Relaxed crystal structures

Sc2GaO (P63/mmc), relaxed in r2SCAN:
{"group": "P6_3/mmc", "cell": {"a": 3.219, "c": 13.645}, "sites": [["Ga", "2c", "1/3", "2/3", 0.25], ["Sc", "4f", "1/3", "2/3", 0.5902], ["O", "2a", 0, 0, 0]]}

Sc2MgC (P63/mmc), relaxed in r2SCAN:
{"group": "P6_3/mmc", "cell": {"a": 3.32, "c": 16.253}, "sites": [["Mg", "2c", "1/3", "2/3", 0.25], ["Sc", "4f", "1/3", "2/3", 0.5753], ["C", "2a", 0, 0, 0]]}

Sc2ZrC (R-3m), relaxed in r2SCAN:
{"group": "R-3m", "cell": {"a": 3.271, "c": 24.963}, "sites": [["Sc", "6c", 0, 0, 0.2166], ["Zr", "3a", 0, 0, 0], ["C", "3b", 0, 0, 0.5]]}

Sc2MgC (R-3m), relaxed in r2SCAN:
{"group": "R-3m", "cell": {"a": 3.334, "c": 48.905}, "sites": [["Sc", "3a", 0, 0, 0], ["Sc", "3b", 0, 0, 0.5], ["Sc", "6c", 0, 0, 0.3843], ["Mg", "6c", 0, 0, 0.1131], ["C", "6c", 0, 0, 0.3036]]}

Sc2MgC (P4/nmm), relaxed in r2SCAN:
{"group": "P4/nmm", "origin": 2, "cell": {"a": 3.34, "c": 13.183}, "sites": [["Sc", "2c", 0.25, 0.25, 0.0825], ["Sc", "2c", 0.25, 0.25, 0.7436], ["Mg", "2c", 0.25, 0.25, 0.4256], ["C", "2c", 0.25, 0.25, 0.9028]]}

Sc2CuC (P4/nmm), relaxed in r2SCAN:
{"group": "P4/nmm", "origin": 2, "cell": {"a": 3.296, "c": 11.122}, "sites": [["Sc", "2c", 0.25, 0.25, 0.0988], ["Sc", "2c", 0.25, 0.25, 0.6904], ["Cu", "2c", 0.25, 0.25, 0.4424], ["C", "2c", 0.25, 0.25, 0.8845]]}

CaY2C (R-3m), relaxed in r2SCAN:
{"group": "R-3m", "cell": {"a": 3.672, "c": 56.754}, "sites": [["Y", "3a", 0, 0, 0], ["Y", "3b", 0, 0, 0.5], ["Y", "6c", 0, 0, 0.3812], ["Ca", "6c", 0, 0, 0.1122], ["C", "6c", 0, 0, 0.3053]]}

Sc2MgC (P63/mmc), relaxed in r2SCAN:
{"group": "P6_3/mmc", "cell": {"a": 3.332, "c": 32.357}, "sites": [["Sc", "2a", 0, 0, 0], ["Sc", "2d", "1/3", "2/3", 0.75], ["Sc", "4f", "1/3", "2/3", 0.0771], ["Mg", "4e", 0, 0, 0.1696], ["C", "4f", "1/3", "2/3", 0.5448]]}

Sc2MgC (P3m1), relaxed in r2SCAN:
{"group": "P3m1", "cell": {"a": 3.328, "c": 24.271}, "sites": [["Sc", "1a", 0, 0, 0], ["Sc", "1b", "1/3", "2/3", 0.1029], ["Sc", "1c", "2/3", "1/3", 0.3331], ["Sc", "1a", 0, 0, 0.5553], ["Sc", "1b", "1/3", "2/3", 0.6559], ["Sc", "1c", "2/3", "1/3", 0.8972], ["Mg", "1a", 0, 0, 0.2256], ["Mg", "1b", "1/3", "2/3", 0.4405], ["Mg", "1a", 0, 0, 0.772], ["C", "1c", "2/3", "1/3", 0.0597], ["C", "1c", "2/3", "1/3", 0.6057], ["C", "1b", "1/3", "2/3", 0.9401]]}

LiSc2C (P3m1), relaxed in r2SCAN:
{"group": "P3m1", "cell": {"a": 3.339, "c": 24.211}, "sites": [["Sc", "1a", 0, 0, 0], ["Sc", "1b", "1/3", "2/3", 0.1028], ["Sc", "1c", "2/3", "1/3", 0.3326], ["Sc", "1a", 0, 0, 0.5526], ["Sc", "1b", "1/3", "2/3", 0.653], ["Sc", "1c", "2/3", "1/3", 0.8972], ["Li", "1a", 0, 0, 0.2277], ["Li", "1b", "1/3", "2/3", 0.4387], ["Li", "1a", 0, 0, 0.7695], ["C", "1c", "2/3", "1/3", 0.0602], ["C", "1c", "2/3", "1/3", 0.6027], ["C", "1b", "1/3", "2/3", 0.9401]]}

Sc2MgC (P3m1), relaxed in PBEsol:
{"group": "P3m1", "cell": {"a": 3.294, "c": 24.066}, "sites": [["Sc", "1a", 0, 0, 0], ["Sc", "1b", "1/3", "2/3", 0.1035], ["Sc", "1c", "2/3", "1/3", 0.3325], ["Sc", "1a", 0, 0, 0.5551], ["Sc", "1b", "1/3", "2/3", 0.656], ["Sc", "1c", "2/3", "1/3", 0.8967], ["Mg", "1a", 0, 0, 0.2248], ["Mg", "1b", "1/3", "2/3", 0.4404], ["Mg", "1a", 0, 0, 0.7726], ["C", "1c", "2/3", "1/3", 0.0596], ["C", "1c", "2/3", "1/3", 0.6058], ["C", "1b", "1/3", "2/3", 0.9402]]}
